Relaxed point defects in HgCd5S12Li12 (Cmm2)

Each is one defect in a periodic cell, named by the atoms that it adds and removes. Nearby atoms may have rearranged, and its site needn't be the most stable one. Unless it was free, the lattice is the bulk crystal's, which may come from another functional.

Cd in place of one S atom (Cd21Hg4Li48S47, charge -1, atomic moments summing to 0.6 μB), loosely relaxed in r2SCAN+rVV10:
120
Lattice="8.0756 -8.1269 0 -8.0756 -8.1269 0 0 0 -17.5679" pbc="T T T"
Hg 0.087 -8.139 -17.566
S -2.036 -8.113 -16.157
S -1.971 -12.146 -16.116
S -2.002 -4.053 -16.131
S 2.015 -12.528 -15.976
S 2.138 -8.186 -16.037
S 6.12 -8.089 -16.024
S 2.015 -3.906 -16.027
Cd -5.253 -6.879 -15.211
Cd 2.009 -10.353 -14.656
Cd -5.785 -9.838 -14.736
Cd -7.781 -7.974 -14.696
Cd 5.894 -10.198 -14.601
Cd -2 -10.113 -14.621
Cd -1.976 -6.075 -14.637
Cd 1.987 -6.051 -14.648
Cd 5.807 -5.986 -14.598
S -0.213 -14.261 -12.961
S -3.983 -10.185 -12.974
S 0.002 -10.181 -13.035
S 3.956 -10.189 -12.97
S -3.996 -6.123 -13.036
S -0.003 -6.091 -13.025
S -0.129 -2.01 -12.958
S 3.917 -6.084 -12.942
Li -0.057 -12.217 -11.864
Li -0.005 -8.139 -11.88
Li -4.076 -4.112 -11.855
Li -4.02 -8.132 -11.833
Li 3.968 -8.144 -11.832
Li -0.052 -4.06 -11.845
Li 3.995 -4.059 -11.791
Li 1.955 -14.25 -11.725
Li 7.936 -8.131 -11.683
Li -2.004 -10.173 -11.482
Li 1.971 -10.195 -11.473
Li -2.032 -6.122 -11.527
Li 1.953 -6.08 -11.456
Li 1.961 -2.009 -11.549
Li 5.986 -10.176 -11.449
Li 5.967 -6.125 -11.445
S 1.973 -12.264 -10.356
S -6.097 -8.097 -10.354
S -2.054 -12.196 -10.29
S -2.033 -8.137 -10.316
S 1.964 -8.14 -10.314
S -2.062 -4.106 -10.307
S 1.97 -4.026 -10.31
S 5.978 -8.151 -10.242
Cd 3.973 -12.204 -8.759
Cd -4.083 -8.116 -8.766
Cd -0.013 -12.204 -8.746
Cd -0.043 -8.121 -8.732
Cd 3.951 -8.123 -8.712
Cd 8.062 -8.116 -8.724
Cd -0.049 -4.052 -8.734
Cd 3.991 -4.049 -8.732
S -0.003 -10.16 -7.174
S 4.014 -10.169 -7.173
S -4.055 -10.138 -7.171
S -4.052 -6.1 -7.169
S 0 -6.092 -7.164
S 4.013 -6.085 -7.16
S -0.003 -2.021 -7.157
S -0.008 -14.221 -7.149
Li 2.014 -14.219 -5.853
Li 2.011 -10.156 -5.865
Li 6.045 -10.15 -5.879
Li -6.062 -10.142 -5.851
Li -2.027 -10.147 -5.881
Li -2.023 -6.091 -5.882
Li 2.012 -6.088 -5.853
Li 6.04 -6.088 -5.869
Li -4.047 -12.176 -5.758
Li -0.004 -12.18 -5.761
Li 4.035 -12.189 -5.769
Li 0.01 -4.054 -5.759
Li -4.045 -8.119 -5.748
Li 0.003 -8.125 -5.737
Li 4.025 -8.127 -5.746
Li 8.065 -8.12 -5.698
S -2.012 -4.055 -4.451
S -2.034 -12.165 -4.44
S 2.03 -12.155 -4.435
S -6.064 -8.117 -4.393
S -2 -8.121 -4.409
S 2.012 -8.12 -4.393
S 6.033 -8.118 -4.405
S 2.034 -4.07 -4.42
Li 0.003 -12.178 -3.075
Li 4.061 -12.161 -3.056
Li -4.03 -8.098 -3.06
Li 0.015 -4.043 -3.063
Li -2.036 -14.186 -2.951
Li -4.028 -12.166 -3.026
Li 0.009 -8.125 -2.968
Li 4.032 -8.115 -3.04
Li -1.957 -6.064 -2.962
Li 2.008 -14.175 -2.939
Li -1.98 -10.156 -2.929
Li 2.023 -10.157 -2.919
Li 8.036 -8.109 -2.897
Li 2.02 -6.08 -2.916
Li -2.015 -2.036 -2.943
Li 2.012 -2.033 -2.927
S -3.97 -6.041 -1.758
S -0.042 -14.126 -1.748
S -3.994 -10.127 -1.682
S -0.021 -2.088 -1.716
S 0.032 -10.193 -1.612
S 4.044 -10.13 -1.632
S 0.032 -6.063 -1.612
S 4.033 -6.093 -1.623
Cd 0.084 -12.292 -0.051
Hg -6.902 -8.095 -0.143
Cd -4.144 -8.048 -0.075
Cd 0.027 -3.97 -0.069
Hg 3.944 -12.207 -0.042
Hg -4.038 -12.131 -0.044
Cd 4.139 -8.116 -0.046

Cd in place of one S atom (Cd21Hg4Li48S47, charge -3, atomic moments summing to 0.5 μB), loosely relaxed in r2SCAN+rVV10:
120
Lattice="8.0756 -8.1269 0 -8.0756 -8.1269 0 0 0 -17.5679" pbc="T T T"
Hg -7.128 -8.127 -17.529
Hg 0.313 -8.13 -16.808
S 6.689 -8.127 -16.219
S -2.11 -12.279 -16.112
S 1.831 -12.164 -16.094
S 1.831 -4.089 -16.094
S -2.11 -3.974 -16.113
S -2.66 -8.126 -15.988
S 3.392 -8.125 -15.586
Cd 1.335 -14.507 -15.063
Cd 1.336 -1.746 -15.062
Cd 1.959 -10.018 -14.771
Cd 1.959 -6.234 -14.77
Cd -2.021 -10.231 -14.665
Cd 5.824 -9.977 -14.668
Cd 5.823 -6.278 -14.668
Cd -2.021 -6.022 -14.666
Cd -4.757 -8.126 -14.413
S 0.004 -10.124 -13.074
S 0.004 -6.129 -13.074
S -0.189 -14.185 -12.989
S -0.189 -2.069 -12.989
S 3.991 -10.262 -12.918
S -3.909 -10.115 -12.864
S -3.909 -6.138 -12.864
S 3.991 -5.991 -12.917
Li -0.045 -12.164 -11.895
Li -0.003 -8.127 -11.864
Li 4.011 -8.127 -11.948
Li 7.973 -8.127 -11.903
Li -0.045 -4.089 -11.895
Li -4.033 -12.129 -11.782
Li -4.033 -4.124 -11.782
Li 1.974 -14.241 -11.696
Li 1.974 -2.012 -11.696
Li -3.922 -8.126 -11.621
Li 2.009 -10.186 -11.543
Li 5.978 -10.193 -11.48
Li -1.968 -10.125 -11.459
Li -1.968 -6.128 -11.459
Li 2.009 -6.067 -11.542
Li 5.978 -6.061 -11.48
S -6.076 -8.126 -10.372
S 1.999 -8.127 -10.358
S -2.013 -12.16 -10.263
S 1.982 -12.234 -10.346
S 6.035 -8.127 -10.313
S -2.013 -4.093 -10.263
S 1.982 -4.019 -10.346
S -1.955 -8.127 -10.21
Cd 3.994 -12.203 -8.768
Cd -8.074 -8.127 -8.778
Cd -4.083 -8.127 -8.753
Cd 4.014 -8.127 -8.789
Cd 3.994 -4.05 -8.768
Cd 0.012 -12.198 -8.733
Cd 0.077 -8.127 -8.693
Cd 0.012 -4.056 -8.733
S 0.008 -14.24 -7.17
S 4.007 -10.153 -7.207
S -4.062 -10.149 -7.182
S -4.062 -6.104 -7.182
S 4.007 -6.1 -7.207
S 0.007 -2.014 -7.17
S 0.017 -10.163 -7.148
S 0.017 -6.09 -7.148
Li -6.06 -10.15 -5.852
Li -2.029 -10.151 -5.897
Li 6.039 -10.151 -5.918
Li -6.06 -6.103 -5.852
Li -2.029 -6.102 -5.897
Li 6.039 -6.102 -5.918
Li 0.009 -12.198 -5.768
Li 4.025 -12.187 -5.797
Li 2.021 -10.152 -5.844
Li -4.056 -8.127 -5.755
Li 4.011 -8.127 -5.775
Li 2.021 -6.102 -5.844
Li 0.009 -4.055 -5.768
Li 4.025 -4.066 -5.797
Li -0.004 -8.127 -5.675
Li 8.069 -8.127 -5.714
S -2.041 -12.194 -4.512
S 2.041 -12.18 -4.466
S 6.026 -8.127 -4.456
S -2.04 -4.06 -4.512
S 2.041 -4.073 -4.466
S -6.067 -8.127 -4.408
S -2.036 -8.127 -4.439
S 2.011 -8.127 -4.412
Li -0.003 -12.164 -3.092
Li 4.056 -12.169 -3.065
Li -4.028 -8.127 -3.076
Li 4.005 -8.127 -3.07
Li -0.003 -4.09 -3.092
Li 4.056 -4.084 -3.066
Li -2.024 -14.191 -3.009
Li -1.985 -10.183 -2.979
Li -1.985 -6.071 -2.979
Li -2.024 -2.062 -3.009
Li 1.984 -14.18 -2.941
Li 1.993 -10.16 -2.903
Li 8.029 -8.127 -2.892
Li 1.993 -6.094 -2.903
Li 1.984 -2.073 -2.941
Li -0.034 -8.127 -2.786
S -0.058 -14.144 -1.767
S -4.015 -10.198 -1.752
S -4.015 -6.055 -1.752
S -0.058 -2.109 -1.767
S -0.022 -10.213 -1.726
S 4.061 -10.151 -1.683
S 4.061 -6.102 -1.683
S -0.022 -6.042 -1.726
Cd -0.138 -12.167 -0.166
Cd -4.44 -8.127 -0.205
Cd 4.599 -8.127 -0.198
Cd -0.138 -4.087 -0.166
Hg 3.855 -12.264 -0.019
Hg 3.856 -3.989 -0.02

Cd in place of one Li atom (Cd21Hg4Li47S48, charge +1), loosely relaxed in r2SCAN+rVV10:
120
Lattice="8.0756 -8.1269 0 -8.0756 -8.1269 0 0 0 -17.5679" pbc="T T T"
Hg 4.053 -12.01 -17.495
Hg -0.014 -0.181 -17.496
S -2.024 -12.185 -16.089
S 1.991 -12.19 -16.095
S -6.008 -8.125 -16.101
S -2.036 -8.133 -16.091
S 2.058 -8.137 -16.101
S 5.995 -8.127 -16.095
S -1.98 -4.059 -16.095
S 1.998 -4.054 -16.103
Cd -2.02 -14.215 -14.577
Cd -2.019 -10.158 -14.569
Cd 2.012 -10.151 -14.58
Cd -6.056 -6.095 -14.578
Cd -2.021 -6.097 -14.578
Cd 2.019 -6.094 -14.588
Cd -2.02 -2.033 -14.569
Cd 2.024 -2.037 -14.581
S 0 -14.223 -13.018
S -4.04 -10.157 -13.014
S 0.001 -10.16 -13.013
S 4.031 -10.164 -13.019
S -4.039 -6.093 -13.021
S 0.002 -6.096 -13.015
S 4.035 -6.094 -13.018
S 0.004 -2.026 -13.016
Li 4.034 -8.128 -11.851
Li -0.002 -12.192 -11.846
Li -4.037 -8.124 -11.849
Li 0.002 -8.127 -11.846
Li 8.074 -8.125 -11.845
Li -4.038 -4.064 -11.846
Li 0.003 -4.061 -11.85
Li 4.036 -4.063 -11.847
Li -6.055 -10.156 -11.479
Li -2.019 -10.159 -11.478
Li 2.017 -10.16 -11.478
Li -6.056 -6.095 -11.481
Li -2.015 -6.094 -11.481
Li 2.019 -6.095 -11.478
Li 6.051 -6.095 -11.48
Li -2.02 -2.031 -11.482
S -2.021 -12.191 -10.319
S 2.018 -12.193 -10.319
S -6.057 -8.124 -10.32
S -2.019 -8.126 -10.32
S 2.019 -8.129 -10.319
S 6.053 -8.127 -10.321
S -2.018 -4.062 -10.322
S 2.019 -4.061 -10.319
Cd -0.002 -12.186 -8.76
Cd 4.039 -12.187 -8.76
Cd -4.037 -8.132 -8.76
Cd 0 -8.125 -8.754
Cd 4.035 -8.124 -8.755
Cd 0.001 -4.067 -8.756
Cd 4.036 -4.068 -8.754
Cd -0.003 -0.005 -8.759
S -0.009 -14.223 -7.167
S -4.038 -10.158 -7.167
S -0.005 -10.16 -7.166
S 4.038 -10.162 -7.166
S -4.033 -6.095 -7.168
S 0.004 -6.095 -7.168
S 4.03 -6.096 -7.168
S -0.005 -2.03 -7.167
Li -6.059 -6.096 -5.953
Li -2.021 -10.159 -5.888
Li 6.054 -10.159 -5.889
Li 2.017 -10.101 -5.926
Li -2.012 -6.097 -5.901
Li 2.017 -6.096 -5.882
Li 6.045 -6.095 -5.901
Li 2.016 -2.09 -5.926
Li -0.031 -12.189 -5.787
Li -4.012 -8.13 -5.789
Li -0.001 -8.123 -5.766
Li 4.035 -8.123 -5.776
Li 8.045 -8.129 -5.779
Li -4.013 -4.063 -5.779
Li -0.002 -4.069 -5.776
Li 4.034 -4.069 -5.766
S -2.03 -12.189 -4.416
S 2.021 -12.165 -4.409
S -6.063 -8.154 -4.409
S -2.013 -8.129 -4.416
S 2.016 -8.132 -4.409
S 6.051 -8.128 -4.412
S -2.019 -4.063 -4.412
S 2.018 -4.059 -4.409
Li 4.031 -8.116 -3.075
Li 0.001 -4.074 -3.077
Li -0.071 -12.152 -3.048
Li 6.053 -10.159 -2.958
Li -3.974 -8.168 -3.05
Li 7.999 -8.167 -2.999
Li 0.001 -8.13 -3.029
Li -1.98 -6.101 -3.009
Li 2.017 -6.095 -2.955
Li 6.01 -6.09 -3.008
Li 4.032 -4.061 -3.027
Li -3.967 -4.024 -2.997
Li -2.022 -10.158 -2.949
Li 2.014 -10.129 -2.927
Li 2.02 -2.062 -2.927
Cd 2.015 -14.223 -2.806
S -4.038 -10.152 -1.657
S -0.004 -10.164 -1.661
S 4.041 -10.134 -1.661
S -0.001 -6.087 -1.677
S 4.033 -6.103 -1.672
S -0.007 -2.057 -1.665
S -0.154 -14.215 -1.562
S -3.884 -6.103 -1.555
Cd 4.024 -8.096 -0.083
Cd 0.009 -4.094 -0.083
Cd -0.029 -12.112 -0.033
Cd -4.011 -8.206 -0.033
Hg 0.015 -8.097 -0.024
Hg 4.023 -4.094 -0.023

One interstitial Li atom (Cd40Hg8Li97S96, charge +1), relaxed in r2SCAN+rVV10:
241
Lattice="0 -16.2538 0 0 0 -17.5679 16.1511 -8.1269 0" pbc="T T T"
S 10.072 -20.321 -16.081
S 14.148 -20.32 -16.083
S 2.047 -16.254 -16.1
S 6.041 -16.25 -16.083
S 10.117 -16.25 -16.08
S 14.103 -16.25 -16.083
S 1.991 -12.19 -16.1
S 6.072 -12.196 -16.096
S 10.072 -12.208 -16.099
S 14.16 -12.195 -16.095
S 2.034 -8.127 -16.101
S 6.029 -8.122 -16.095
S 10.118 -8.109 -16.1
S 14.118 -8.122 -16.096
S 2.003 -4.063 -16.101
S 6.086 -4.067 -16.084
Cd 14.121 -22.354 -14.591
Cd 6.07 -18.286 -14.591
Cd 10.095 -18.285 -14.587
Cd 14.12 -18.285 -14.591
Cd 2.019 -14.222 -14.608
Cd 6.069 -14.217 -14.591
Cd 10.095 -14.223 -14.584
Cd 14.122 -14.217 -14.59
Cd 2 -10.157 -14.607
Cd 6.04 -10.16 -14.617
Cd 10.095 -10.159 -14.643
Cd 14.149 -10.157 -14.617
Cd 2.019 -6.095 -14.61
Cd 6.067 -6.099 -14.59
Cd 10.094 -6.094 -14.584
Cd 2.038 -2.033 -14.607
S 4.047 -18.287 -13.017
S 8.083 -18.284 -13
S 12.107 -18.287 -13
S 16.142 -18.284 -13.017
S 0.001 -14.218 -13.025
S 4.038 -14.226 -13.025
S 8.086 -14.2 -12.991
S 12.104 -14.198 -12.991
S 4.028 -10.16 -13.028
S 8.074 -10.157 -13.037
S 12.115 -10.16 -13.037
S 0.001 -6.102 -13.025
S 4.036 -6.088 -13.025
S 8.085 -6.119 -12.991
S 12.104 -6.117 -12.991
S 0.01 -2.031 -13.028
Li 16.144 -20.316 -11.852
Li 4.046 -16.255 -11.852
Li 0.038 -16.25 -11.871
Li 4 -12.194 -11.871
Li 12.152 -8.151 -11.85
Li 4.001 -8.123 -11.874
Li 0.038 -4.067 -11.873
Li 12.104 -20.327 -11.844
Li 16.145 -16.255 -11.849
Li 8.085 -16.244 -11.843
Li 12.106 -16.244 -11.845
Li 8.04 -12.166 -11.849
Li 12.15 -12.166 -11.846
Li 8.039 -8.151 -11.847
Li 4.045 -4.062 -11.849
Li 8.084 -4.073 -11.846
Li 10.095 -10.158 -11.629
Li 14.149 -22.343 -11.511
Li 6.064 -18.285 -11.487
Li 10.095 -18.285 -11.468
Li 14.126 -18.285 -11.487
Li 2.019 -14.222 -11.504
Li 6.041 -14.227 -11.511
Li 10.095 -14.17 -11.452
Li 14.149 -14.227 -11.51
Li 2.004 -10.158 -11.503
Li 6.027 -10.158 -11.529
Li 14.162 -10.159 -11.529
Li 2.019 -6.095 -11.504
Li 6.04 -6.089 -11.511
Li 10.095 -6.147 -11.453
Li 2.035 -2.031 -11.503
S 6.017 -12.186 -10.352
S 14.17 -12.186 -10.352
S 6.019 -8.131 -10.353
S 14.172 -8.131 -10.353
S 10.093 -20.344 -10.31
S 14.122 -20.324 -10.321
S 2.035 -16.253 -10.334
S 6.068 -16.246 -10.32
S 10.096 -16.227 -10.31
S 14.124 -16.246 -10.32
S 2.003 -12.19 -10.334
S 2.006 -8.127 -10.334
S 2.033 -4.063 -10.334
S 6.065 -4.07 -10.321
S 10.094 -12.1 -10.23
S 10.095 -8.216 -10.23
Cd 8.072 -20.29 -8.739
Cd 12.114 -20.291 -8.738
Cd 16.141 -20.316 -8.747
Cd 0.044 -16.251 -8.749
Cd 4.049 -16.255 -8.747
Cd 8.076 -16.28 -8.738
Cd 12.118 -16.281 -8.739
Cd 16.145 -16.255 -8.745
Cd 7.933 -12.327 -8.748
Cd 12.253 -12.328 -8.747
Cd 3.995 -12.193 -8.749
Li 10.094 -10.158 -8.718
Cd 3.998 -8.124 -8.75
Cd 7.936 -7.989 -8.747
Cd 12.256 -7.99 -8.748
Cd 0.041 -4.067 -8.75
Cd 4.045 -4.062 -8.745
S 16.144 -22.352 -7.171
S 4.044 -14.219 -7.171
S 16.143 -14.22 -7.171
S 0.009 -10.159 -7.168
S 4.067 -10.158 -7.178
S 8.145 -10.158 -7.247
S 12.043 -10.159 -7.247
S 16.121 -10.159 -7.178
S 4.044 -6.098 -7.171
S 4.028 -2.031 -7.168
S 12.109 -22.321 -7.137
S 8.074 -18.285 -7.146
S 12.114 -18.286 -7.146
S 12.11 -14.251 -7.137
S 8.079 -14.25 -7.137
S 8.077 -6.067 -7.137
Li 14.14 -22.338 -5.858
Li 6.04 -18.285 -5.866
Li 10.094 -18.285 -5.854
Li 14.148 -18.286 -5.866
Li 2.018 -14.222 -5.879
Li 6.048 -14.233 -5.857
Li 14.14 -14.233 -5.857
Li 2.034 -10.159 -5.88
Li 6.088 -10.158 -5.893
Li 14.1 -10.159 -5.893
Li 2.018 -6.095 -5.879
Li 6.047 -6.084 -5.857
Li 2.002 -2.032 -5.88
Li 4.029 -16.256 -5.758
Li 10.094 -14.24 -5.841
Li 0.008 -12.188 -5.758
Li 4.046 -12.188 -5.753
Li 8.093 -12.21 -5.752
Li 16.143 -12.188 -5.763
Li 10.094 -10.158 -5.765
Li 4.045 -8.129 -5.763
Li 12.095 -8.108 -5.753
Li 16.142 -8.129 -5.753
Li 10.093 -6.077 -5.841
Li 8.068 -20.294 -5.732
Li 12.12 -20.295 -5.722
Li 8.068 -16.277 -5.722
Li 12.12 -16.277 -5.732
Li 12.096 -12.21 -5.743
Li 0.008 -8.13 -5.748
Li 8.092 -8.107 -5.743
Li 4.029 -4.06 -5.748
S 10.096 -20.315 -4.389
S 14.136 -20.315 -4.397
S 2.007 -16.255 -4.41
S 6.052 -16.256 -4.396
S 10.092 -16.256 -4.389
S 14.141 -16.257 -4.396
S 2.03 -12.189 -4.41
S 6.071 -12.182 -4.42
S 10.096 -12.189 -4.392
S 14.113 -12.183 -4.42
S 2.025 -8.128 -4.41
S 6.075 -8.134 -4.42
S 10.092 -8.127 -4.392
S 14.117 -8.135 -4.421
S 2.012 -4.063 -4.41
S 6.047 -4.061 -4.396
Li 4.028 -16.256 -3.062
Li 0.009 -12.188 -3.062
Li 8.071 -12.19 -3.051
Li 16.143 -12.189 -3.069
Li 4.044 -8.128 -3.069
Li 12.116 -8.127 -3.051
Li 12.119 -20.315 -3.002
Li 8.069 -16.256 -3.002
Li 12.119 -16.256 -3.048
Li 4.044 -12.189 -3.024
Li 12.117 -12.19 -3.006
Li 0.009 -8.129 -3.016
Li 8.071 -8.127 -3.006
Li 16.144 -8.128 -3.024
Li 4.028 -4.061 -3.016
Li 8.069 -4.061 -3.048
Li 14.131 -22.347 -2.933
Li 6.05 -18.285 -2.922
Li 10.094 -18.285 -2.913
Li 14.138 -18.286 -2.922
Li 2.019 -14.222 -2.939
Li 6.057 -14.224 -2.933
Li 10.094 -14.229 -2.911
Li 14.132 -14.224 -2.933
Li 2.025 -10.158 -2.937
Li 6.06 -10.159 -2.941
Li 10.094 -10.159 -2.887
Li 14.128 -10.158 -2.941
Li 2.019 -6.095 -2.939
Li 6.057 -6.093 -2.932
Li 10.094 -6.088 -2.911
Li 2.013 -2.032 -2.937
S 16.149 -22.336 -1.657
S 4.04 -14.234 -1.657
S 16.142 -10.172 -1.658
S 4.046 -10.145 -1.658
S -0.001 -6.079 -1.657
S 4.039 -6.112 -1.657
S 4.031 -18.271 -1.648
S 8.072 -18.299 -1.641
S 12.117 -18.272 -1.641
S 8.071 -14.207 -1.647
S 12.117 -14.235 -1.647
S 0.007 -10.173 -1.648
S 8.068 -10.173 -1.642
S 12.12 -10.144 -1.642
S 8.071 -6.082 -1.647
S 12.117 -6.11 -1.647
Cd 16.14 -20.321 -0.071
Cd 12.11 -16.251 -0.063
Cd 4.05 -16.249 -0.071
Cd 8.068 -12.193 -0.066
Cd 4.031 -8.128 -0.077
Cd 12.122 -8.125 -0.066
Cd 0.007 -4.062 -0.077
Cd 8.079 -4.065 -0.063
Hg 12.11 -20.319 -0.023
Hg 0.012 -16.254 -0.041
Hg 8.079 -16.251 -0.023
Hg 16.136 -16.249 -0.034
Hg 4.027 -12.19 -0.041
Hg 12.122 -12.192 -0.027
Hg 8.068 -8.124 -0.026
Hg 4.052 -4.068 -0.034

Li in place of one Hg atom (Cd40Hg7Li97S96, charge -1), relaxed in r2SCAN+rVV10:
240
Lattice="0 -16.2538 0 0 0 -17.5679 16.1511 -8.1269 0" pbc="T T T"
S 1.88 -16.251 -16.173
S 14.273 -8.127 -16.172
S 10.078 -20.318 -16.091
S 14.164 -20.33 -16.064
S 5.99 -16.253 -16.103
S 10.103 -16.253 -16.092
S 14.109 -16.253 -16.08
S 1.986 -12.201 -16.064
S 6.071 -12.191 -16.092
S 10.079 -12.189 -16.092
S 14.165 -12.179 -16.064
S 2.044 -8.124 -16.08
S 6.049 -8.126 -16.092
S 10.162 -8.127 -16.103
S 6.073 -4.062 -16.091
S 1.987 -4.05 -16.064
Cd 14.146 -22.433 -14.631
Cd 6.042 -18.278 -14.599
Cd 10.091 -18.287 -14.595
Cd 14.134 -18.292 -14.589
Cd 2.009 -14.304 -14.631
Cd 6.044 -14.227 -14.599
Cd 10.092 -14.22 -14.595
Cd 14.133 -14.217 -14.589
Cd 2.018 -10.162 -14.589
Cd 6.06 -10.16 -14.595
Cd 10.107 -10.152 -14.599
Cd 14.142 -10.075 -14.631
Cd 2.017 -6.087 -14.589
Cd 6.06 -6.093 -14.595
Cd 10.11 -6.102 -14.599
Cd 2.005 -1.946 -14.631
S 12.125 -22.352 -13.019
S 8.068 -18.282 -13.016
S 12.108 -18.285 -13.006
S 0.002 -14.222 -13.007
S 4.028 -14.225 -13.019
S 8.069 -14.224 -13.016
S 12.108 -14.222 -13.006
S 0 -10.153 -12.998
S 4.044 -10.158 -13.006
S 8.083 -10.155 -13.016
S 12.123 -10.155 -13.018
S 0 -6.1 -12.998
S 4.043 -6.095 -13.007
S 8.084 -6.097 -13.016
S -0.001 -2.031 -13.006
S 4.026 -2.027 -13.019
Li 12.121 -20.323 -11.847
Li 4.031 -16.253 -11.844
Li 8.071 -16.253 -11.839
Li 12.113 -16.254 -11.838
Li 0.001 -12.194 -11.846
Li 4.031 -12.196 -11.847
Li 8.076 -12.19 -11.846
Li 12.12 -12.184 -11.847
Li 0 -8.126 -11.83
Li 4.038 -8.126 -11.838
Li 8.081 -8.126 -11.839
Li 12.121 -8.127 -11.845
Li 0 -4.059 -11.846
Li 4.031 -4.056 -11.847
Li 8.076 -4.063 -11.846
Li 0 0.001 -11.846
Li 14.144 -22.35 -11.506
Li 6.045 -18.282 -11.498
Li 10.092 -18.286 -11.49
Li 14.132 -18.287 -11.484
Li 2.009 -14.223 -11.506
Li 6.045 -14.224 -11.498
Li 10.092 -14.221 -11.49
Li 14.132 -14.219 -11.485
Li 2.019 -10.16 -11.484
Li 6.059 -10.158 -11.49
Li 10.106 -10.155 -11.497
Li 14.143 -10.156 -11.506
Li 2.019 -6.093 -11.485
Li 6.059 -6.094 -11.49
Li 10.107 -6.097 -11.498
Li 2.008 -2.029 -11.506
S 10.095 -20.32 -10.321
S 14.132 -20.321 -10.317
S 2.018 -16.253 -10.318
S 6.054 -16.253 -10.317
S 10.09 -16.253 -10.316
S 14.13 -16.253 -10.314
S 2.02 -12.194 -10.317
S 6.057 -12.193 -10.32
S 10.094 -12.187 -10.32
S 14.132 -12.185 -10.317
S 2.022 -8.126 -10.314
S 6.062 -8.126 -10.316
S 10.098 -8.126 -10.317
S 14.134 -8.126 -10.318
S 2.019 -4.059 -10.317
S 6.057 -4.06 -10.321
Cd 12.115 -20.319 -8.738
Cd 4.03 -16.253 -8.738
Cd 8.069 -16.253 -8.737
Cd 12.111 -16.253 -8.735
Cd 0 -12.195 -8.734
Cd 4.037 -12.192 -8.738
Cd 8.076 -12.19 -8.741
Cd 12.115 -12.188 -8.738
Cd 0 -8.127 -8.732
Cd 4.041 -8.126 -8.735
Cd 8.082 -8.126 -8.737
Cd 12.121 -8.126 -8.738
Cd 0 -4.058 -8.734
Cd 4.037 -4.061 -8.738
Cd 8.076 -4.063 -8.741
Cd 0 0.001 -8.733
S 8.076 -18.286 -7.156
S 12.113 -18.285 -7.156
S 0 -14.222 -7.151
S 4.039 -14.221 -7.156
S 8.076 -14.221 -7.156
S 12.113 -14.222 -7.156
S 0 -10.159 -7.155
S 4.038 -10.158 -7.156
S 8.075 -10.159 -7.156
S 12.112 -10.158 -7.156
S 0 -6.094 -7.155
S 4.038 -6.094 -7.156
S 8.074 -6.094 -7.156
S 12.111 -6.095 -7.156
S 0 -2.03 -7.151
S 4.039 -2.031 -7.156
Li 14.131 -22.351 -5.851
Li 6.056 -18.284 -5.862
Li 10.095 -18.285 -5.863
Li 14.132 -18.288 -5.857
Li 2.02 -14.224 -5.851
Li 6.056 -14.222 -5.862
Li 10.095 -14.221 -5.863
Li 14.133 -14.218 -5.857
Li 2.018 -10.161 -5.857
Li 6.055 -10.158 -5.863
Li 10.095 -10.158 -5.862
Li 14.131 -10.156 -5.851
Li 2.018 -6.091 -5.857
Li 6.055 -6.094 -5.863
Li 10.095 -6.095 -5.862
Li 2.02 -2.029 -5.851
Li 12.116 -20.317 -5.737
Li 4.035 -16.253 -5.743
Li 8.077 -16.253 -5.738
Li 12.119 -16.253 -5.745
Li 0 -12.19 -5.735
Li 4.034 -12.19 -5.736
Li 8.075 -12.19 -5.748
Li 12.116 -12.189 -5.737
Li 0 -8.126 -5.733
Li 4.032 -8.126 -5.745
Li 8.074 -8.126 -5.738
Li 12.116 -8.126 -5.744
Li 0 -4.063 -5.735
Li 4.034 -4.062 -5.736
Li 8.075 -4.063 -5.748
Li 0 0.001 -5.72
S 10.096 -20.317 -4.394
S 14.126 -20.315 -4.395
S 2.023 -16.253 -4.395
S 6.063 -16.253 -4.393
S 10.096 -16.253 -4.393
S 14.137 -16.253 -4.391
S 2.025 -12.188 -4.395
S 6.055 -12.19 -4.394
S 10.096 -12.19 -4.394
S 14.126 -12.192 -4.396
S 2.014 -8.126 -4.39
S 6.055 -8.126 -4.393
S 10.088 -8.126 -4.393
S 14.127 -8.126 -4.395
S 2.025 -4.065 -4.395
S 6.055 -4.063 -4.394
Li 8.075 -12.19 -3.052
Li 8.075 -4.063 -3.052
Li 12.12 -20.325 -3.003
Li 4.036 -16.254 -3.042
Li 8.08 -16.253 -3.005
Li 12.123 -16.253 -3.045
Li 0 -12.258 -3.023
Li 4.031 -12.198 -3.003
Li 12.12 -12.181 -3.003
Li 0 -8.126 -2.988
Li 4.028 -8.127 -3.045
Li 8.071 -8.126 -3.005
Li 12.115 -8.126 -3.043
Li 4.031 -4.055 -3.003
Li 0 -3.994 -3.023
Li -0.001 0.001 -2.967
Li 14.149 -22.354 -2.896
Li 6.06 -18.284 -2.919
Li 10.103 -18.287 -2.921
Li 14.144 -18.296 -2.916
Li 2.002 -14.227 -2.896
Li 6.06 -14.223 -2.92
Li 10.103 -14.22 -2.92
Li 14.144 -14.211 -2.917
Li 2.007 -10.169 -2.916
Li 6.048 -10.16 -2.92
Li 10.091 -10.157 -2.92
Li 14.149 -10.152 -2.896
Li 2.007 -6.084 -2.916
Li 6.048 -6.093 -2.921
Li 10.091 -6.096 -2.919
Li 2.002 -2.025 -2.895
S 4.05 -18.267 -1.64
S 8.082 -18.3 -1.643
S 12.117 -18.274 -1.636
S 0.001 -14.242 -1.639
S 4.05 -14.24 -1.64
S 8.082 -14.207 -1.643
S 12.118 -14.232 -1.636
S 0 -10.19 -1.623
S 8.069 -10.173 -1.643
S 4.034 -10.147 -1.636
S 12.102 -10.139 -1.64
S 0 -6.062 -1.623
S 4.034 -6.106 -1.636
S 8.069 -6.08 -1.643
S 12.102 -6.112 -1.64
S -0.001 -2.011 -1.64
Cd 12.115 -16.253 -0.058
Cd -0.001 -12.274 -0.071
Cd 8.075 -12.19 -0.058
Cd 4.038 -8.127 -0.058
Cd 8.075 -4.063 -0.058
Cd 0 -3.978 -0.071
Li 0.001 0.001 -0.124
Hg 12.151 -20.335 -0.017
Cd 3.917 -16.254 -0.023
Hg 8.037 -16.254 -0.016
Hg 3.997 -12.212 -0.017
Hg 12.153 -12.168 -0.017
Hg 0.001 -8.126 -0.038
Hg 8.115 -8.126 -0.016
Cd 12.235 -8.125 -0.023
Hg 4 -4.044 -0.017
